Relaxed surfaces of Sc4N3 (R-3m)

Miller indices refer to the conventional cell with roughly a = 3.2 Å, c = 31.6 Å. A slab's termination, or an adsorbate's site, needn't be the most stable one. Unless it was free, the lattice is the bulk crystal's, which may come from another functional.

A (01-18) slab (12 N and 16 Sc atoms), relaxed in r2SCAN:
28
Lattice="3.2068 0 0 0 12.8559 0 0 0 21.9124" pbc="T T F"
Sc 0 2.989 7.458
N 1.603 1.628 7.588
Sc 0 6.679 7.595
N 1.603 8.056 7.58
N 1.603 11.269 7.631
Sc 0 9.725 7.686
Sc 0 12.762 7.684
N 0 6.426 9.748
Sc 1.603 1.506 9.779
Sc 1.603 4.97 9.826
Sc 1.603 8.102 9.846
N 0 9.656 9.832
N 0 0.021 9.87
Sc 1.603 11.233 9.873
N 1.603 4.836 12.042
Sc 0 6.48 12.04
Sc 0 3.351 12.133
N 1.603 8.057 12.081
Sc 0 9.61 12.066
Sc 0 12.743 12.087
N 1.603 11.287 12.164
Sc 1.603 4.95 14.228
Sc 1.603 7.988 14.227
N 0 3.229 14.325
N 0 6.444 14.281
N 0 9.657 14.333
Sc 1.603 11.034 14.318
Sc 1.603 1.868 14.454

A (01-18) slab with H added as an adsorbate (1 H, 24 N and 32 Sc atoms), relaxed in r2SCAN with the first 28 atoms held:
57
Lattice="6.4136 0 0 0 12.8559 0 0 0 21.9124" pbc="T T F"
Sc 0 2.989 6.208
Sc 3.207 2.989 6.208
N 1.603 1.628 6.338
N 4.81 1.628 6.338
Sc 0 6.679 6.345
Sc 3.207 6.679 6.345
N 1.603 8.056 6.33
N 4.81 8.056 6.33
Sc 0 9.725 6.436
Sc 3.207 9.725 6.436
N 1.603 11.269 6.381
N 4.81 11.269 6.381
Sc 0 12.762 6.434
Sc 3.207 12.762 6.434
Sc 1.603 1.506 8.529
Sc 4.81 1.506 8.529
N 0 6.426 8.498
N 3.207 6.426 8.498
N 0 0.021 8.62
N 3.207 0.021 8.62
Sc 1.603 4.97 8.576
Sc 4.81 4.97 8.576
Sc 1.603 8.102 8.596
Sc 4.81 8.102 8.596
N 0 9.656 8.582
N 3.207 9.656 8.582
Sc 1.603 11.233 8.623
Sc 4.81 11.233 8.623
N 1.605 4.834 10.796
N 4.809 4.834 10.796
Sc 0 6.48 10.794
Sc 3.207 6.48 10.795
N 1.603 8.057 10.834
N 4.81 8.057 10.834
Sc 0 9.617 10.82
Sc 3.207 9.613 10.818
Sc 0 12.746 10.829
Sc 3.207 12.738 10.823
Sc 3.207 3.348 10.891
Sc 0 3.351 10.886
N 1.604 11.289 10.912
N 4.81 11.289 10.912
H 0 0.016 13.017
Sc 1.604 4.947 12.984
Sc 4.81 4.947 12.984
N 0 6.441 13.031
N 3.207 6.441 13.033
Sc 1.602 7.993 12.981
Sc 4.811 7.993 12.981
N 0 3.205 13.074
N 3.207 3.216 13.083
N 0 9.667 13.087
N 3.207 9.665 13.08
Sc 1.609 11.044 13.071
Sc 4.804 11.044 13.071
Sc 1.611 1.86 13.208
Sc 4.802 1.861 13.208

A (01-18) slab with H added as an adsorbate (1 H, 24 N and 32 Sc atoms), relaxed in r2SCAN with the first 28 atoms held:
57
Lattice="6.4136 0 0 0 12.8559 0 0 0 21.9124" pbc="T T F"
Sc 0 2.989 6.208
Sc 3.207 2.989 6.208
N 1.603 1.628 6.338
N 4.81 1.628 6.338
Sc 0 6.679 6.345
Sc 3.207 6.679 6.345
N 1.603 8.056 6.33
N 4.81 8.056 6.33
Sc 0 9.725 6.436
Sc 3.207 9.725 6.436
N 1.603 11.269 6.381
N 4.81 11.269 6.381
Sc 0 12.762 6.434
Sc 3.207 12.762 6.434
Sc 1.603 1.506 8.529
Sc 4.81 1.506 8.529
N 0 6.426 8.498
N 3.207 6.426 8.498
N 0 0.021 8.62
N 3.207 0.021 8.62
Sc 1.603 4.97 8.576
Sc 4.81 4.97 8.576
Sc 1.603 8.102 8.596
Sc 4.81 8.102 8.596
N 0 9.656 8.582
N 3.207 9.656 8.582
Sc 1.603 11.233 8.623
Sc 4.81 11.233 8.623
N 1.603 4.829 10.808
N 4.81 4.821 10.802
Sc 0.002 6.483 10.801
Sc 3.205 6.483 10.801
N 1.603 8.06 10.84
N 4.81 8.057 10.839
Sc 0.009 9.623 10.828
Sc 3.197 9.623 10.828
Sc 3.208 12.744 10.824
Sc 6.413 12.744 10.824
Sc 0.006 3.341 10.911
Sc 3.2 3.341 10.911
N 1.603 11.301 10.903
N 4.81 11.279 10.892
Sc 1.603 4.93 13.001
Sc 4.81 4.949 12.995
N 3.208 6.441 13.038
N 6.412 6.441 13.038
Sc 1.603 8.018 12.987
Sc 4.81 8.003 12.983
Sc 4.81 11.05 13.045
N 0.002 3.198 13.075
N 3.204 3.198 13.075
N 0.002 9.687 13.087
N 3.205 9.687 13.087
Sc 1.603 11.141 13.132
Sc 4.81 1.848 13.178
Sc 1.603 1.73 13.267
H 1.603 12.852 14.448
